Relaxed crystal structures

Na2Se (Fm-3m), relaxed in PBE:
{"group": "Fm-3m", "cell": {"a": 6.849}, "sites": [["Na", "8c", 0.25, 0.25, 0.25], ["Se", "4a", 0, 0, 0]]}

Na4SnS4 (P-421c), relaxed in PBE:
{"group": "P-42_1c", "cell": {"a": 7.942, "c": 7.005}, "sites": [["Sn", "2a", 0, 0, 0], ["S", "8e", 0.0921, 0.2391, 0.1898], ["Na", "8e", 0.3018, 0.0958, 0.4703]]}

Na3AgS2 (Ibam), relaxed in PBE:
{"group": "Ibam", "cell": {"a": 6.439, "b": 12.623, "c": 7.016}, "sites": [["Ag", "4c", 0, 0, 0], ["S", "8j", 0.2693, 0.1312, 0], ["Na", "4b", 0.5, 0, 0.25], ["Na", "8g", 0, 0.2322, 0.25]]}

Na3BS3 (R-3c), relaxed in PBE:
{"group": "R-3c", "cell": {"a": 6.62, "c": 23.968}, "sites": [["Na", "6b", 0, 0, 0], ["Na", "12c", 0, 0, 0.1397], ["B", "6a", 0, 0, 0.25], ["S", "18e", 0.2768, 0, 0.25]]}

Na3AuS2 (R-3c), relaxed in PBE:
{"group": "R-3c", "cell": {"a": 7.722, "c": 16.746}, "sites": [["Au", "6b", 0, 0, 0], ["S", "12c", 0, 0, 0.1386], ["Na", "18e", 0.284, 0, 0.25]]}

Na4SiSe4 (P-421c), relaxed in PBE:
{"group": "P-42_1c", "cell": {"a": 8.137, "c": 7.179}, "sites": [["Si", "2a", 0, 0, 0], ["Se", "8e", 0.0837, 0.2208, 0.1791], ["Na", "8e", 0.2988, 0.0972, 0.4721]]}

Na4SiS4 (P-421c), relaxed in PBE:
{"group": "P-42_1c", "cell": {"a": 7.782, "c": 6.826}, "sites": [["Si", "2a", 0, 0, 0], ["S", "8e", 0.0797, 0.2161, 0.1767], ["Na", "8e", 0.2974, 0.0985, 0.4719]]}

Na4SiSe3S (P21), relaxed in PBE:
{"group": "P2_1", "cell": {"a": 7.995, "b": 8.157, "c": 7.062, "beta": 87.73}, "sites": [["Si", "2a", 0.765, 0, 0.7539], ["S", "2a", 0.833, 0.2069, 0.9225], ["Se", "2a", 0.6722, 0.7784, 0.9348], ["Se", "2a", 0.9974, 0.9141, 0.5742], ["Se", "2a", 0.5488, 0.0757, 0.5642], ["Na", "2a", 0.0324, 0.0995, 0.2138], ["Na", "2a", 0.434, 0.8919, 0.2306], ["Na", "2a", 0.8442, 0.7105, 0.2892], ["Na", "2a", 0.6483, 0.3021, 0.2606]]}

Na4SiSe2S2 (P21212), relaxed in PBE:
{"group": "P2_12_12", "cell": {"a": 7.844, "b": 8.355, "c": 6.943}, "sites": [["Si", "2a", 0, 0, 0.7587], ["S", "4c", 0.0743, 0.2035, 0.9288], ["Se", "4c", 0.2299, 0.9242, 0.5692], ["Na", "4c", 0.298, 0.1189, 0.2238], ["Na", "4c", 0.1044, 0.7088, 0.27]]}

Na2ZnS2 (Ibam), relaxed in PBE:
{"group": "Ibam", "cell": {"a": 6.46, "b": 11.171, "c": 5.978}, "sites": [["Zn", "4a", 0, 0, 0.25], ["S", "8j", 0.213, 0.1108, 0], ["Na", "8j", 0.1504, 0.3577, 0]]}

Na3AsS3 (R3c), relaxed in PBE:
{"group": "R3c", "cell": {"a": 11.144, "c": 9.321}, "sites": [["As", "6a", 0, 0, 0.494], ["S", "18b", 0.2106, 0.0658, 0.3909], ["Na", "18b", 0.2182, 0.3036, 0.2852]]}
